Relaxed structures from a DFT study of Pd (Fm-3m); in shear on (111) along [11-2]

They can include metastable forms, forms that only their symmetry keeps from distorting, and reference structures, such as a clean host or a free molecule. Many lattices were held, and may come from another functional.

The crystal (Pd), relaxed in r2SCAN with the lattice free:
{"group": "Fm-3m", "cell": {"a": 3.91}, "sites": [["Pd", "4a", 0, 0, 0]]}

The crystal (Pd), relaxed in r2SCAN with its shear strain held at 1.4% and its other strains free:
{"group": "C2/m", "cell": {"a": 4.768, "b": 2.772, "c": 2.781, "beta": 125.58}, "sites": [["Pd", "2a", 0, 0, 0]]}

The crystal (Pd), relaxed in r2SCAN with its shear strain held at 3.5% and its other strains free:
{"group": "C2/m", "cell": {"a": 4.738, "b": 2.783, "c": 2.806, "beta": 126.1}, "sites": [["Pd", "2a", 0, 0, 0]]}

The crystal (Pd), relaxed in r2SCAN with its shear strain held at 7% and its other strains free:
{"group": "C2/m", "cell": {"a": 4.697, "b": 2.806, "c": 2.848, "beta": 127.12}, "sites": [["Pd", "2a", 0, 0, 0]]}

The crystal (Pd), relaxed in r2SCAN with its shear strain held at 5.25% and its other strains free:
{"group": "C2/m", "cell": {"a": 4.717, "b": 2.794, "c": 2.827, "beta": 126.6}, "sites": [["Pd", "2a", 0, 0, 0]]}

The crystal (Pd), relaxed in r2SCAN with its shear strain held at 10.5% and its other strains free:
{"group": "C2/m", "cell": {"a": 4.656, "b": 2.832, "c": 2.889, "beta": 128.16}, "sites": [["Pd", "2a", 0, 0, 0]]}

The crystal (Pd), relaxed in r2SCAN with its shear strain held at 14% and its other strains free:
{"group": "C2/m", "cell": {"a": 4.623, "b": 2.854, "c": 2.933, "beta": 129.19}, "sites": [["Pd", "2a", 0, 0, 0]]}

The crystal (Pd), relaxed in r2SCAN with its shear strain held at 17.5% and its other strains free:
{"group": "C2/m", "cell": {"a": 4.596, "b": 2.872, "c": 2.979, "beta": 130.23}, "sites": [["Pd", "2a", 0, 0, 0]]}

The crystal (Pd), relaxed in r2SCAN with its shear strain held at 21% and its other strains free:
{"group": "C2/m", "cell": {"a": 4.575, "b": 2.889, "c": 3.026, "beta": 131.28}, "sites": [["Pd", "2a", 0, 0, 0]]}

The crystal (Pd), relaxed in r2SCAN with its shear strain held at 18.37% and its other strains free:
{"group": "C2/m", "cell": {"a": 4.59, "b": 2.877, "c": 2.99, "beta": 130.49}, "sites": [["Pd", "2a", 0, 0, 0]]}

The crystal (Pd), relaxed in r2SCAN with its shear strain held at 24.5% and its other strains free:
{"group": "C2/m", "cell": {"a": 4.564, "b": 2.897, "c": 3.078, "beta": 132.33}, "sites": [["Pd", "2a", 0, 0, 0]]}

The crystal (Pd), relaxed in r2SCAN with its shear strain held at 19.25% and its other strains free:
{"group": "C2/m", "cell": {"a": 4.584, "b": 2.881, "c": 3.002, "beta": 130.75}, "sites": [["Pd", "2a", 0, 0, 0]]}

The crystal (Pd), relaxed in PBEsol with the lattice free:
{"group": "Fm-3m", "cell": {"a": 3.876}, "sites": [["Pd", "4a", 0, 0, 0]]}

The crystal (Pd), relaxed in PBEsol with its shear strain held at 1.4% and its other strains free:
{"group": "C2/m", "cell": {"a": 4.726, "b": 2.747, "c": 2.757, "beta": 125.57}, "sites": [["Pd", "2a", 0, 0, 0]]}

The crystal (Pd), relaxed in PBEsol with its shear strain held at 3.5% and its other strains free:
{"group": "C2/m", "cell": {"a": 4.698, "b": 2.758, "c": 2.782, "beta": 126.08}, "sites": [["Pd", "2a", 0, 0, 0]]}

The crystal (Pd), relaxed in PBEsol with its shear strain held at 7% and its other strains free:
{"group": "C2/m", "cell": {"a": 4.661, "b": 2.773, "c": 2.827, "beta": 127.06}, "sites": [["Pd", "2a", 0, 0, 0]]}

The crystal (Pd), relaxed in PBEsol with its shear strain held at 10.5% and its other strains free:
{"group": "C2/m", "cell": {"a": 4.63, "b": 2.788, "c": 2.873, "beta": 128.1}, "sites": [["Pd", "2a", 0, 0, 0]]}

The crystal (Pd), relaxed in PBEsol with its shear strain held at 14% and its other strains free:
{"group": "C2/m", "cell": {"a": 4.603, "b": 2.803, "c": 2.92, "beta": 129.15}, "sites": [["Pd", "2a", 0, 0, 0]]}

The crystal (Pd), relaxed in PBEsol with its shear strain held at 21% and its other strains free:
{"group": "C2/m", "cell": {"a": 4.565, "b": 2.828, "c": 3.017, "beta": 131.24}, "sites": [["Pd", "2a", 0, 0, 0]]}

The crystal (Pd), relaxed in PBEsol with its shear strain held at 24.5% and its other strains free:
{"group": "C2/m", "cell": {"a": 4.558, "b": 2.83, "c": 3.071, "beta": 132.28}, "sites": [["Pd", "2a", 0, 0, 0]]}

The crystal (Pd), relaxed in PBEsol with its shear strain held at 17.5% and its other strains free:
{"group": "C2/m", "cell": {"a": 4.58, "b": 2.818, "c": 2.967, "beta": 130.19}, "sites": [["Pd", "2a", 0, 0, 0]]}

The crystal (Pd), relaxed in RPBE with the lattice free:
{"group": "Fm-3m", "cell": {"a": 3.979}, "sites": [["Pd", "4a", 0, 0, 0]]}

The crystal (Pd), relaxed in RPBE with its shear strain held at 1.4% and its other strains free:
{"group": "C2/m", "cell": {"a": 4.852, "b": 2.82, "c": 2.83, "beta": 125.57}, "sites": [["Pd", "2a", 0, 0, 0]]}

The crystal (Pd), relaxed in RPBE with its shear strain held at 3.5% and its other strains free:
{"group": "C2/m", "cell": {"a": 4.823, "b": 2.832, "c": 2.856, "beta": 126.1}, "sites": [["Pd", "2a", 0, 0, 0]]}

The crystal (Pd), relaxed in RPBE with its shear strain held at 7% and its other strains free:
{"group": "C2/m", "cell": {"a": 4.783, "b": 2.85, "c": 2.9, "beta": 127.08}, "sites": [["Pd", "2a", 0, 0, 0]]}

The crystal (Pd), relaxed in RPBE with its shear strain held at 10.5% and its other strains free:
{"group": "C2/m", "cell": {"a": 4.747, "b": 2.87, "c": 2.946, "beta": 128.12}, "sites": [["Pd", "2a", 0, 0, 0]]}

The crystal (Pd), relaxed in RPBE with its shear strain held at 14% and its other strains free:
{"group": "C2/m", "cell": {"a": 4.716, "b": 2.89, "c": 2.991, "beta": 129.16}, "sites": [["Pd", "2a", 0, 0, 0]]}

The crystal (Pd), relaxed in RPBE with its shear strain held at 17.5% and its other strains free:
{"group": "C2/m", "cell": {"a": 4.689, "b": 2.909, "c": 3.038, "beta": 130.21}, "sites": [["Pd", "2a", 0, 0, 0]]}

The crystal (Pd), relaxed in RPBE with its shear strain held at 21% and its other strains free:
{"group": "C2/m", "cell": {"a": 4.668, "b": 2.926, "c": 3.087, "beta": 131.27}, "sites": [["Pd", "2a", 0, 0, 0]]}

The crystal (Pd), relaxed in RPBE with its shear strain held at 24.5% and its other strains free:
{"group": "C2/m", "cell": {"a": 4.658, "b": 2.934, "c": 3.14, "beta": 132.32}, "sites": [["Pd", "2a", 0, 0, 0]]}

The crystal (Pd), relaxed in RPBE with its shear strain held at 18.97% and its other strains free:
{"group": "C2/m", "cell": {"a": 4.68, "b": 2.916, "c": 3.059, "beta": 130.65}, "sites": [["Pd", "2a", 0, 0, 0]]}
